Relaxed structures: amorphous Si51H49 at 1.720 g/cm³

A learned potential made each cell by melting and quenching, and DFT then relaxed it at 0 K.

A cell of the glass, at a fixed density (H74Si77), relaxed in r2SCAN+rVV10:
151
Lattice="12.9262 0 0 0 12.9262 0 0 0 12.9262" pbc="T T T"
H 5.914 6.576 0.047
Si 0.114 2.611 0.097
Si 4.274 10.786 0.114
H 10.426 0.709 0.223
H 4.046 5.494 0.443
H 6.061 1.351 0.492
H 12.835 5.643 0.593
H 0.051 12.105 0.729
H 8.658 9.115 0.837
Si 1.41 9.371 0.88
H 0.059 1.416 0.986
H 9.486 3.164 1.014
Si 3.68 8.737 0.962
Si 10.055 4.528 1.104
H 7.801 7.119 1.179
H 0.438 8.29 1.198
H 10.285 10.867 1.203
Si 3.532 4.413 1.331
Si 12.351 4.444 1.361
Si 3.118 12.416 1.398
H 7.942 11.382 1.467
H 6.354 9.594 1.574
Si 8.967 10.318 1.645
Si 0.95 11.482 1.746
H 4.731 3.709 1.872
H 9.286 5.275 2.132
H 6.329 5.574 2.306
Si 6.991 6.897 2.401
H 10.81 6.951 2.432
Si 5.513 8.729 2.474
H 3.807 0.019 2.605
H 2.501 7.04 2.743
H 0.124 2.069 2.965
H 2.767 2.531 2.989
Si 2.482 5.579 3.069
H 8.164 3.671 3.292
H 12.633 8.086 3.437
H 10.837 9.151 3.372
H 10.071 12.874 3.353
H 10.481 3.13 3.477
H 7.943 6.897 3.543
Si 0.255 5.061 3.574
Si 11.764 6.898 3.583
Si 9.586 9.838 3.811
Si 12.857 11.893 3.781
H 4.007 10.951 3.928
H 6.385 11.322 3.87
H 1.456 9.013 4.126
Si 12.856 1.225 4.164
Si 5.332 10.315 4.197
H 7.538 0.577 4.347
Si 9.213 3.263 4.255
H 6.944 4.696 4.322
Si 10.578 11.865 4.347
H 5.297 0.245 4.418
Si 3.152 2.645 4.434
H 12.857 3.883 4.422
H 6.19 2.485 4.713
H 3.935 7.752 4.694
H 11.557 1.596 4.795
H 0.851 11.304 4.777
Si 3.693 4.863 4.913
Si 5.063 1.575 5.037
Si 8.411 1.345 5.277
Si 5.963 5.178 5.304
H 6.102 6.661 5.409
H 7.56 7.951 5.52
Si 10.586 6.848 5.602
Si 8.931 8.494 5.583
Si 1.374 8.629 5.571
Si 1.592 1.531 5.698
H 11.475 9.758 5.653
Si 9.756 4.72 6.02
Si 0.838 6.332 6.002
H 2.818 11.471 6.045
Si 3.569 8.089 6.119
H 7.068 11.372 6.225
Si 5.212 9.672 6.444
Si 9.803 12.802 6.412
Si 12.646 9.961 6.557
H 12.819 11.419 6.742
H 9.068 9.318 6.816
Si 3.007 5.929 6.872
Si 2.681 12.707 6.863
H 6.456 9.064 6.952
Si 0.592 3.032 7.121
H 1.288 4.346 7.084
Si 11.274 3.371 7.186
Si 4.558 1.09 7.285
Si 7.695 2.237 7.328
H 4.826 10.787 7.349
Si 7.905 11.786 7.388
Si 6.44 4.35 7.454
Si 12.002 6.753 7.471
Si 10.04 1.596 8.002
Si 8.455 5.368 7.998
H 8.099 10.605 8.262
Si 6.543 0.531 8.373
Si 4.297 4.775 8.485
Si 12.271 8.819 8.501
H 7.493 8.456 8.605
H 0.181 12.088 8.645
Si 3.507 2.589 8.844
H 5.245 8.721 8.808
H 2.205 9.992 8.783
Si 1.5 12.744 8.846
Si 11.429 4.916 8.898
Si 8.534 7.484 9.021
Si 1.234 2.12 9.095
H 1.249 6.032 9.643
H 11.191 12.099 9.582
Si 1.335 9.168 9.683
H 6.015 3.156 9.86
H 2.066 7.899 9.91
Si 10.459 8.55 9.858
Si 10.969 0.597 9.983
H 4.07 2.061 10.115
Si 9.399 4.42 10.069
H 8.473 11.513 10.083
Si 4.924 8.338 10.2
Si 6.549 1.831 10.309
Si 0.079 5.572 10.427
Si 4.297 6.088 10.413
H 5.598 11.328 10.386
H 9.945 9.702 10.634
H 3.869 9.243 10.701
Si 12.921 1.488 10.95
Si 7.943 6.251 10.913
H 6.144 8.57 11.034
H 2.974 6.034 11.088
Si 8.522 2.559 11.246
Si 1.581 12.607 11.175
H 2.592 3.719 11.442
H 0.511 4.595 11.446
Si 11.55 7.15 11.39
Si 8.346 11.67 11.556
Si 0.904 10.357 11.676
H 12.332 10.454 11.749
H 3.41 10.983 11.821
Si 6.041 11.621 11.792
Si 9.635 0.655 11.886
Si 5.953 5.549 11.902
Si 5.451 0.903 12.123
Si 9.809 5.806 12.088
H 9.083 10.536 12.148
H 7.953 3.3 12.402
Si 3.151 0.893 12.474
H 6.065 4.19 12.481
H 12.069 7.964 12.52
Si 2.382 3.043 12.758
H 3.831 7.642 12.889

A cell of the glass, at a fixed density (H74Si77), relaxed in r2SCAN+rVV10:
151
Lattice="12.9262 0 0 0 12.9262 0 0 0 12.9262" pbc="T T T"
H 7.902 1.862 0.139
H 0.268 6.837 0.114
Si 6.194 6.418 0.202
H 11.294 1.133 0.31
Si 6.88 2.923 0.32
Si 11.916 7.887 0.301
Si 3.521 0.77 0.546
Si 4.617 11.635 0.607
Si 1.544 5.87 0.676
H 7.13 7.42 0.796
H 0.413 0.243 0.862
H 8.896 4.095 0.874
H 11.807 10.793 0.881
Si 10.02 5.045 1.049
H 11.273 4.24 1.098
H 9.544 9.393 1.215
H 4.051 4.473 1.255
Si 2.875 7.609 1.358
Si 2.099 9.753 1.546
H 8.766 0.342 1.62
Si 7.843 12.106 1.724
Si 5.171 5.221 1.94
H 11.214 12.851 2.139
H 9.735 2.217 2.219
H 0.338 1.748 2.252
Si 9.288 10.375 2.317
H 0.884 9.771 2.409
Si 6.563 3.49 2.567
Si 11.663 7.761 2.64
Si 4.002 10.595 2.612
Si 1.002 4.753 2.668
Si 3.318 1.312 2.769
H 12.466 4.882 2.929
H 8.57 7.089 2.933
Si 9.854 6.337 2.969
H 6.55 8.679 3.012
Si 11.118 11.653 3.006
Si 1.33 2.48 3.09
H 12.457 11.038 3.125
Si 4.046 6.794 3.189
H 0.008 7.214 3.164
H 7.786 3.947 3.29
H 11.484 9.085 3.273
H 8.757 9.609 3.48
Si 5.434 1.759 3.64
Si 5.195 8.776 3.633
Si 10.065 2.137 3.665
H 11.453 1.641 3.793
Si 6.766 12.743 3.761
Si 2.956 12.235 3.915
H 1.5 11.904 4.002
H 10.016 3.51 4.222
H 9.964 5.582 4.241
Si 2.2 5.956 4.32
H 10.714 12.067 4.369
H 5.833 5.277 4.727
H 1.527 7.222 4.729
Si 8.571 0.841 4.911
H 12.721 5.78 5.136
H 12.274 3.436 5.246
Si 0.618 2.653 5.31
H 8.653 7.251 5.357
H 12.333 12.743 5.522
Si 5.916 11.595 5.733
H 9.278 12.723 5.693
Si 4.966 1.685 5.912
H 8.034 1.801 5.908
H 11.357 7.567 5.86
Si 5.288 9.359 5.867
Si 2.114 4.31 5.997
Si 3.837 12.617 6.049
H 7.272 3.941 6.143
Si 6.075 4.824 6.123
Si 12.268 6.494 6.348
H 3.846 9.415 6.257
H 11.123 9.93 6.273
H 10.268 4.256 6.393
H 3.834 6.8 6.414
Si 0.098 0.694 6.512
H 6.212 1.471 6.686
Si 8.676 7.772 6.749
Si 4.198 3.617 6.777
H 6.878 11.955 6.816
H 6.412 6.048 6.886
H 0.458 7.148 7.073
Si 9.98 9.667 7.193
H 9.129 10.886 7.258
H 1.122 9.495 7.433
Si 1.963 12.586 7.439
H 10.029 0.939 7.527
Si 10.982 4.967 7.504
Si 6.622 8.431 7.551
Si 3.46 6.797 7.868
Si 11.365 1.157 8.148
H 2.677 8.043 8.078
Si 1.997 5.007 8.205
H 7.409 1.843 8.345
H 7.014 9.626 8.348
Si 9.213 6.163 8.355
Si 1.197 10.614 8.415
H 8.104 5.18 8.484
H 4.693 9.719 8.582
H 12.709 10.974 8.726
Si 3.232 3.137 8.849
H 6.458 3.831 8.87
Si 5.482 6.94 9.002
H 8.199 12.594 9.044
Si 11.351 3.302 9.074
Si 2.628 0.922 9.238
H 12.101 8.5 9.215
Si 4.709 12.784 9.245
Si 10.769 9.168 9.351
Si 7.825 1.033 9.518
H 10.015 3.411 9.731
Si 4.566 10.543 9.831
Si 5.993 4.811 9.89
H 9.054 1.665 10.052
Si 0.959 5.475 10.18
H 5.246 7.745 10.227
H 7.69 10.269 10.18
Si 11.649 0.206 10.264
H 12.916 6.602 10.267
Si 9.437 7.457 10.285
H 2.127 8.43 10.414
Si 2.371 9.909 10.358
Si 0.843 1.149 10.735
H 8.071 7.906 10.651
Si 0.029 3.396 10.794
Si 10.929 10.942 10.828
Si 4.088 3.845 10.864
Si 6.072 0.636 10.975
Si 6.543 10.176 11.123
H 11.404 5.481 11.399
H 9.558 11.116 11.396
H 8.691 4.983 11.525
Si 2.789 5.64 11.615
H 4.24 8.676 11.663
Si 7.245 4.77 11.819
H 6.628 8.865 11.813
H 10.019 2.638 11.875
Si 10.437 1.224 12.022
H 12.267 3.53 12.112
Si 10.488 6.41 12.112
H 9.237 0.38 12.243
Si 4.918 2.185 12.248
Si 4.194 7.38 12.381
Si 1.546 10.718 12.392
H 3.903 10.801 12.51
Si 12.248 10.116 12.552
Si 6.682 11.948 12.606
Si 1.433 0.113 12.712

A cell of the glass, at a fixed density (H74Si77), relaxed in r2SCAN+rVV10:
151
Lattice="12.9262 0 0 0 12.9262 0 0 0 12.9262" pbc="T T T"
H 12.011 8.316 0.038
Si 2.315 10.68 0.189
Si 1.849 1.806 0.275
Si 0.333 5.443 0.376
H 0.859 10.446 0.353
H 5.472 11.439 0.397
H 11.853 11.21 0.542
Si 3.095 12.823 0.495
Si 9.794 6.242 0.599
Si 2.393 6.495 0.552
H 12.148 0.597 0.884
Si 7.383 3.241 0.922
H 8.066 9.241 0.901
H 9.717 0.918 1.015
Si 3.643 4.654 1.003
Si 11.899 7.187 1.009
H 10.679 3.118 1.233
Si 6.35 1.144 1.434
H 0.137 4.355 1.381
Si 9.541 4.038 1.48
H 1.718 2.331 1.663
H 10.218 9.896 1.696
Si 3.638 9.569 1.776
Si 11.081 11.096 1.8
Si 5.804 4.659 1.94
H 3.466 12.776 1.936
H 2.835 4.134 2.15
H 1.133 11.998 2.121
Si 9.772 0.055 2.233
H 5.707 7.874 2.189
H 7.12 11.069 2.214
Si 8.714 7.21 2.421
Si 2.402 7.746 2.489
H 9.064 8.636 2.587
Si 7.531 12.439 2.641
Si 6.457 6.74 2.796
H 4.282 10.402 2.839
H 3.589 2.202 2.932
H 12.023 10.87 2.924
H 9.515 4.278 2.954
Si 0.111 7.751 2.989
Si 4.816 1.421 3.203
H 5.544 3.97 3.241
H 12.73 0.576 3.407
Si 1.071 12.733 3.406
H 2.17 0.778 3.524
H 9.517 6.52 3.495
H 3.095 6.89 3.503
H 0.258 4.585 3.636
H 4.47 0.079 3.754
H 11.282 2.47 3.843
H 12.578 8.924 3.769
Si 10.389 1.319 4.149
H 7.468 8.835 4.127
H 6.064 6.73 4.232
H 5.558 2.095 4.3
H 9.988 10.999 4.251
Si 0.075 5.864 4.37
H 7.626 2.919 4.467
H 3.054 8.615 5.049
Si 7.397 12.661 4.984
H 11.082 0.41 5.104
H 10.022 4.744 5.145
H 11.09 8.883 5.055
Si 8.37 1.855 5.205
H 2.389 2.422 5.208
H 7.991 5.759 5.295
Si 1.031 11.378 5.278
Si 10.921 5.882 5.442
H 1.128 5.983 5.412
H 12.53 10.966 5.433
Si 9.073 11.128 5.422
Si 8.09 9.034 5.459
Si 10.144 8.052 5.834
Si 2.481 9.644 5.963
H 12.719 8.468 6.133
H 11.93 2.385 6.439
H 6.065 5.016 6.442
Si 2.721 1.908 6.572
Si 7.323 5.794 6.624
H 5.354 8.264 6.595
H 9.933 11.308 6.617
H 5.844 2.712 6.713
Si 5.831 12.324 6.737
H 3.67 6.671 6.781
H 11.45 5.535 6.894
Si 6.761 8.058 7.048
Si 2.017 12.677 6.989
Si 4.956 1.578 7.091
Si 3.829 11.127 7.171
H 1.829 4.643 7.258
H 10.39 8.311 7.293
Si 0.688 8.841 7.264
Si 8.461 2.232 7.494
H 0.328 5.984 7.486
H 11.887 11.503 7.67
H 4.251 4.564 7.798
Si 12.267 2.77 7.853
Si 1.585 3.372 8.01
H 9.727 1.622 8.055
Si 8.626 4.469 8.074
Si 4.043 6.009 8.06
H 7.328 1.581 8.213
Si 10.939 4.697 8.211
H 9.893 12.283 8.318
Si 12.797 10.627 8.461
H 5.324 6.577 8.555
Si 0.5 6.96 8.594
Si 6.887 11.552 8.768
Si 6.867 9.198 9.074
Si 1.549 12.1 9.192
Si 4.548 1.459 9.371
H 3.057 1.356 9.52
Si 11.389 1.364 9.471
Si 8.981 12.242 9.478
Si 3.575 11.036 9.559
Si 2.401 6.231 9.669
H 5.527 8.89 9.653
Si 11.558 6.218 9.898
H 4.921 4.49 10.038
H 6.833 5.771 9.987
H 8.799 0.621 10.147
Si 1.767 4.104 10.272
Si 8.071 5.005 10.273
Si 5.323 12.425 10.304
Si 12.011 10.627 10.609
Si 12.813 12.842 10.633
H 5.861 7.216 10.724
Si 5.073 3.192 10.757
Si 8.435 8.742 10.787
Si 9.773 10.645 10.987
H 7.9 1.926 11.094
Si 12.627 4.614 11.226
Si 9.526 6.659 11.154
Si 11.323 2.714 11.358
H 0.774 7.928 11.426
Si 3.426 9.599 11.369
Si 7.265 3.202 11.528
Si 2.241 7.641 11.468
H 12.834 9.742 11.467
H 9.965 3.062 11.895
Si 3.146 3.336 12.042
H 4.84 5.629 12.101
Si 5.686 6.843 12.141
H 7.39 11.066 12.442
H 9.598 11.195 12.366
Si 12.651 1.211 12.545
Si 7.265 9.599 12.63
H 7.01 6.404 12.686
Si 5.271 12.76 12.655
Si 5.059 8.927 12.918

A cell of the glass, at a fixed density (H74Si77), relaxed in r2SCAN+rVV10:
151
Lattice="12.9262 0 0 0 12.9262 0 0 0 12.9262" pbc="T T T"
Si 12.084 2.883 0.008
Si 11.378 5.089 0
Si 6.24 7.705 0.025
Si 0.71 12.769 0.194
Si 2.609 3.841 0.262
Si 4.224 0.001 0.447
H 1.902 9.218 0.363
Si 6.382 2.366 0.517
H 3.255 7.032 0.566
H 9.388 1.675 0.835
Si 9.316 5.755 0.838
H 9.498 7.483 0.811
H 8.12 12.054 0.891
H 5.496 12.268 0.861
Si 4.127 2.227 1.054
H 10.931 11.699 1.18
Si 10.813 8.248 1.402
H 3.959 9.179 1.611
Si 2.551 9.662 1.626
Si 2.428 11.97 1.562
Si 0.038 1.563 1.653
H 7.327 2.471 1.653
H 2.298 6.472 1.721
Si 12.099 6.388 1.805
H 7.516 9.762 2.003
H 4.052 5.136 2.079
Si 6.807 8.462 2.171
H 1.255 2.098 2.312
H 9.092 5.682 2.296
H 7.152 4.599 2.419
H 12.904 11.207 2.37
H 10.193 3.267 2.536
H 12.021 1.019 2.676
Si 1.254 6.604 2.752
H 7.768 7.514 2.794
H 9.687 10.883 2.79
H 9.019 1.177 2.934
H 11.351 5.682 2.9
H 5.688 0.788 3.116
H 5.683 8.659 3.109
H 5.341 11.106 3.136
Si 10.419 9.656 3.219
Si 4.451 1.628 3.251
H 12.859 3.806 3.309
H 5.613 6.386 3.394
Si 9.302 2.527 3.483
Si 4.506 5.407 3.471
Si 1.48 8.821 3.525
Si 12.633 10.373 3.578
Si 7.421 3.911 3.722
Si 2.886 12.878 3.716
Si 0.953 4.65 3.988
H 2.182 3.826 4.192
H 3.424 6.059 4.259
Si 4.43 11.259 4.305
H 0.577 1.629 4.54
Si 5.259 3.437 4.46
H 9.241 6.328 4.554
H 7.208 1.303 4.74
H 4.232 8.136 4.806
Si 3.3 9.297 4.916
H 8.348 12.139 4.895
Si 8.043 5.641 5.125
H 8.021 8.752 5.122
H 6.94 6.639 5.223
Si 1.283 0.558 5.294
Si 9.462 9.066 5.257
H 11.786 1.932 5.436
Si 12.535 11.792 5.445
H 11.188 12.444 5.394
Si 10.389 2.414 5.535
Si 7.559 0.207 5.682
H 11.538 5.586 5.93
H 10.47 3.832 5.97
Si 0.079 5.373 6.013
H 10.2 7.995 5.97
H 9.587 10.322 6.045
Si 5.514 12.153 6.185
H 0.688 6.708 6.288
H 12.737 8.85 6.442
H 6.154 9.224 6.607
H 4.564 0.25 6.715
Si 4.912 3.783 6.726
Si 9.078 1.281 7.103
Si 12.582 10.169 7.133
Si 3.207 9.548 7.21
Si 8.592 5.149 7.324
Si 1.797 1.652 7.359
H 6.144 4.299 7.401
Si 3.203 5.208 7.358
Si 5.424 10.236 7.443
Si 1.123 3.956 7.529
H 10.035 5.54 7.466
H 8.294 8.151 7.774
H 9.874 0.312 7.909
Si 3.464 7.389 8.128
Si 3.895 2.294 8.226
H 11.469 3.673 8.197
Si 1.536 10.705 8.383
Si 8.505 3.106 8.462
Si 7.755 6.954 8.49
H 12.809 6.999 8.479
H 9.568 10.64 8.452
Si 10.884 9.999 8.705
H 12.37 12.925 8.685
Si 0.932 0.066 8.892
H 10.68 8.543 8.945
H 6.024 12.85 8.854
Si 5.59 7.433 9.168
H 2.588 7.358 9.347
Si 10.622 3.518 9.419
Si 3.402 4.285 9.517
Si 5.28 1.019 9.556
Si 5.798 9.708 9.653
Si 1.122 4.403 9.826
Si 12.898 6.452 9.865
H 11.476 10.593 9.931
H 10.216 12.681 10.038
H 11.198 2.34 10.127
Si 7.031 2.471 10.145
H 7.153 10.084 10.141
H 5.515 6.571 10.384
Si 8.894 6.828 10.523
Si 10.892 5.57 10.624
Si 1.821 9.905 10.562
H 7.934 1.438 10.739
H 9.101 8.221 10.998
Si 4.046 10.526 10.975
Si 1.586 0.679 11.068
Si 3.852 12.882 11.097
H 3.598 7.869 11.299
Si 0.571 8.102 11.401
H 1.162 10.991 11.358
H 10.506 9.126 11.463
Si 10.07 12.683 11.512
Si 1.089 2.904 11.603
H 9.266 2.92 11.746
Si 4.209 4.689 11.656
H 6.911 11.886 11.719
Si 6.443 3.998 11.815
H 6.63 8.829 12.056
Si 7.609 5.954 12.244
Si 4.143 6.935 12.316
Si 11.658 9.259 12.379
H 4.396 10.135 12.375
H 8.438 10.136 12.4
Si 8.2 11.606 12.401
Si 10.062 1.874 12.454
H 1.238 7.331 12.486
H 6.804 1.119 12.743
Si 11.674 11.571 12.814

A cell of the glass, at a fixed density (H74Si77), relaxed in r2SCAN+rVV10:
151
Lattice="12.9262 0 0 0 12.9262 0 0 0 12.9262" pbc="T T T"
Si 3.234 6.465 0.192
Si 9.819 12.652 0.176
Si 10.586 6.862 0.262
Si 6.009 10.341 0.306
Si 3.804 1.151 0.379
Si 8.868 3.403 0.604
H 7.372 10.845 0.601
H 0.65 0.376 0.676
Si 1.77 10.389 0.693
Si 8.073 1.206 0.806
Si 11.212 3.14 0.786
Si 5.105 5.2 0.782
H 11.286 1.693 1.174
Si 8.474 6.752 1.284
Si 2.954 8.492 1.371
Si 12.491 10.068 1.433
Si 12.476 6.253 1.537
H 2.344 11.427 1.619
H 9.227 9.68 1.66
Si 11.193 11.932 1.971
Si 5.024 9.236 2.077
H 8.243 7.888 2.211
H 5.731 7.949 2.325
H 1.217 2.215 2.372
H 1.685 4.657 2.413
Si 8.309 4.73 2.444
H 6.397 12.111 2.372
Si 6.716 0.626 2.614
Si 4.51 1.372 2.56
Si 11.849 4.317 2.705
Si 9.451 10.637 2.779
Si 12.581 8.167 2.857
H 8.237 11.481 2.891
Si 6.024 4.909 2.955
H 3.379 6.223 3.011
H 4.814 10.003 3.336
H 3.859 0.371 3.449
Si 0.198 2.467 3.434
H 7.122 9.182 3.367
Si 2.693 4.972 3.453
Si 1.893 8.646 3.472
H 1.919 10.134 3.609
Si 11.756 0.538 3.67
Si 4.386 3.392 3.667
Si 10.076 5.273 3.876
H 9.589 2.691 3.996
H 1.817 12.458 4.021
Si 10.834 7.496 4.315
Si 9.83 1.395 4.706
H 0.982 2.628 4.699
Si 6.427 6.479 4.732
Si 9.523 9.385 4.72
H 12.457 12.661 4.711
Si 7.605 0.656 4.755
Si 7.216 8.719 4.818
H 3.854 11.461 4.895
H 7.699 5.775 5.139
H 7.38 12.173 5.181
H 9.988 4.739 5.254
Si 2.572 12.119 5.252
H 6.223 9.666 5.419
H 12.816 9.758 5.438
Si 1.994 5.573 5.579
Si 2.361 7.905 5.635
Si 4.371 2.739 5.888
H 11.395 11.609 6.01
H 10.277 1.745 6.088
H 1.766 11.159 6.054
H 12.182 3.822 6.18
Si 6.539 2.074 6.334
H 9.124 3.898 6.335
Si 11.813 7.057 6.384
Si 0.401 8.82 6.489
Si 10.365 10.654 6.481
Si 2.919 1.054 6.615
Si 12.909 5.048 6.608
Si 5.325 6.326 6.806
Si 3.696 4.717 6.875
H 5.233 11.352 6.919
H 1.599 1.653 6.977
Si 8.038 7.952 7.134
H 9.503 8.062 7.055
Si 4.115 8.292 7.198
H 7.916 12.624 7.156
Si 8.014 3.642 7.28
H 6.308 1.124 7.451
H 10.845 7.054 7.509
H 11.006 9.747 7.48
H 3.541 0.554 7.875
Si 5.218 10.268 7.939
Si 8.827 11.693 7.856
Si 7.263 5.853 7.975
H 11.516 0.362 8.13
H 12.886 11.424 8.125
H 3.147 4.673 8.253
H 3.292 7.958 8.4
Si 7.483 9.835 8.448
Si 0.648 10.135 8.399
H 2.093 10.436 8.584
Si 10.255 0.337 8.94
Si 0.23 5.378 8.905
H 1.285 6.427 8.916
Si 8.991 2.311 8.973
H 9.862 5.266 9.136
H 4.461 10.778 9.118
H 6.375 0.426 9.162
H 0.621 2.308 9.41
H 11.934 6.044 9.42
H 3.772 3.158 9.512
H 7.13 5.95 9.463
H 5.866 3.719 9.597
H 0.733 0.067 9.689
H 11.379 8.411 9.856
H 3.005 0.781 10.061
Si 7.261 1.189 10.077
H 2.756 7.119 10.057
Si 0.818 3.546 10.219
Si 9.711 4.191 10.161
H 5.014 6.294 10.335
H 9.009 7.755 10.25
Si 12.627 9.104 10.272
Si 8.229 9.005 10.489
Si 3.109 3.88 10.63
Si 1.815 0.141 10.697
H 5.176 8.536 10.738
H 2.841 9.889 10.687
Si 3.608 6.173 10.808
H 0.649 8.118 10.848
Si 6.283 3.104 10.905
H 11.005 4.038 10.877
H 7.881 0.176 10.968
H 5.347 12.451 11.031
H 9.139 9.981 11.149
Si 11.031 0.237 11.165
H 12.109 12.139 11.227
H 11.709 1.56 11.309
H 12.281 10.063 11.356
Si 7.951 4.527 11.648
H 0.684 6.163 11.62
Si 2.624 11.066 11.57
Si 6.312 8.54 11.708
H 10.511 6.003 11.969
Si 4.639 12.029 12.276
Si 4.518 3.214 12.409
Si 0.333 3.335 12.472
Si 6.834 6.408 12.602
H 7.007 1.033 12.705
Si 1.496 1.267 12.744
H 10.853 8.256 12.709
H 9.162 11.368 12.732
Si 1.102 5.531 12.918

A cell of the glass, at a fixed density (H74Si77), relaxed in r2SCAN+rVV10:
151
Lattice="12.9262 0 0 0 12.9262 0 0 0 12.9262" pbc="T T T"
Si 3.281 3.074 0.063
H 0.942 6.529 0.083
Si 4.923 9.649 0.093
Si 5.797 6.387 0.448
H 0.089 9.631 0.371
Si 8.011 4.021 0.513
H 3.035 12.221 0.508
H 0.913 0.936 0.626
H 11.427 6.55 0.791
Si 2.015 7.246 0.831
H 11.49 2.321 1.024
Si 1.404 9.526 1.064
Si 7.731 0.714 1.176
H 6.261 0.924 1.183
H 8.003 12.176 1.196
Si 8.796 8.356 1.308
Si 10.143 10.234 1.616
Si 6.014 4.472 1.754
Si 10.41 6.757 1.86
H 11.419 9.52 1.928
H 0.207 4.162 2.023
Si 3.838 3.93 2.129
Si 6.792 7.666 2.195
H 3.275 0.831 2.319
H 8.243 1.319 2.43
Si 9.213 4.84 2.416
Si 5.499 9.578 2.367
H 10.382 0.246 2.607
H 1.446 2.384 2.654
Si 2.615 5.88 2.653
H 1.069 0.076 2.804
H 6.221 10.758 2.923
H 11.516 2.655 3.007
H 11.115 7.326 3.032
Si 2.06 1.125 3.126
H 4.214 9.407 3.108
H 3.64 3.005 3.276
Si 0.616 4.884 3.261
Si 1.219 10.332 3.251
Si 10.189 11.866 3.311
H 5.501 1.168 3.387
Si 7.184 5.691 3.359
H 12.494 5.88 3.548
H 2.409 11.186 3.54
H 6.849 3.125 3.703
Si 10.333 3.221 3.697
H 3.312 6.642 3.732
H 9.434 2.093 4.043
H 9.94 9.181 4.063
Si 12.278 11.439 4.248
H 7.404 12.763 4.23
Si 5.976 2.146 4.393
H 0.716 3.933 4.401
H 12.631 8.099 4.427
H 4.863 12.215 4.539
H 12.776 12.793 4.611
H 10.88 6.306 4.867
H 10.825 3.824 4.963
Si 0.916 8.807 4.963
Si 8.562 12.269 5.013
H 8.707 7.435 5.086
H 3.431 9.393 5.233
Si 2.633 1.267 5.41
H 6.848 1.478 5.38
Si 9.352 8.749 5.367
H 3.771 4.328 5.464
H 1.82 7.752 5.492
H 12.583 1.768 5.612
H 8.193 3.444 5.615
Si 6.727 5.639 5.615
Si 4.262 2.949 5.744
Si 4.085 12.393 5.803
H 6.101 4.332 5.94
H 12.898 5.914 6.063
Si 11.498 6.378 6.212
H 4.004 7.092 6.155
Si 7.923 10.346 6.225
H 10.961 0.754 6.292
H 8.044 5.583 6.273
Si 12.596 10.301 6.288
Si 3.792 10.191 6.431
H 2.015 5.449 6.549
Si 0.645 1.368 6.648
Si 9.524 0.854 6.674
Si 5.363 7.126 6.781
Si 8.903 3.165 6.888
Si 11.097 8.599 6.921
Si 5.895 9.402 7.099
H 6.964 12.79 7.133
H 7.98 7.302 7.376
Si 5.547 0.222 7.453
H 2.812 9.897 7.511
Si 10.179 5.055 7.597
Si 0.274 12.156 7.668
Si 5.328 2.486 7.795
Si 1.565 5.142 7.929
Si 0.43 3.103 8.267
H 0.811 8.252 8.268
H 1.564 11.904 8.389
Si 8.75 6.711 8.511
Si 8.63 10.682 8.453
Si 7.392 3.166 8.702
Si 5.144 6.184 8.932
Si 9.914 8.743 8.922
Si 9.463 12.851 8.866
Si 0.61 6.989 9.033
Si 11.273 3.706 9.127
H 10.36 2.519 9.194
H 12.079 6.804 9.276
Si 6.51 10.249 9.261
Si 3.315 4.828 9.39
Si 5.087 12.055 9.426
Si 11.745 12.706 9.416
H 2.865 1.587 9.487
H 1.092 2.629 9.507
Si 3.926 2.626 9.589
H 3.659 11.659 9.565
H 12.243 1.147 9.734
Si 7.202 5.355 9.659
H 3.762 8.932 9.747
Si 8.015 1.375 10.2
H 1.255 7.154 10.363
Si 4.636 7.9 10.397
H 2.77 5.358 10.672
H 0.148 10.217 10.807
Si 6.076 0.366 11.095
Si 10.381 8.777 11.173
Si 6.45 9.118 11.271
Si 12.388 11.459 11.271
Si 11.5 4.252 11.388
H 2.548 10.999 11.396
H 2.178 0.586 11.504
H 0.613 2.381 11.641
Si 5.027 2.381 11.611
H 6.076 3.452 11.593
H 11.524 7.938 11.637
H 12.831 4.83 11.729
H 10.459 5.271 11.721
H 9.285 11.649 11.784
H 11.598 1.077 11.912
Si 7.539 5.789 11.942
Si 8.39 7.946 11.991
H 0.421 12.213 12.109
H 6.486 12.38 12.203
H 2.901 4.34 12.294
Si 10.429 10.831 12.295
Si 1.598 1.595 12.418
Si 8.7 2.014 12.414
Si 10.995 2.27 12.553
Si 3.973 7.533 12.57
Si 2.965 10.868 12.816
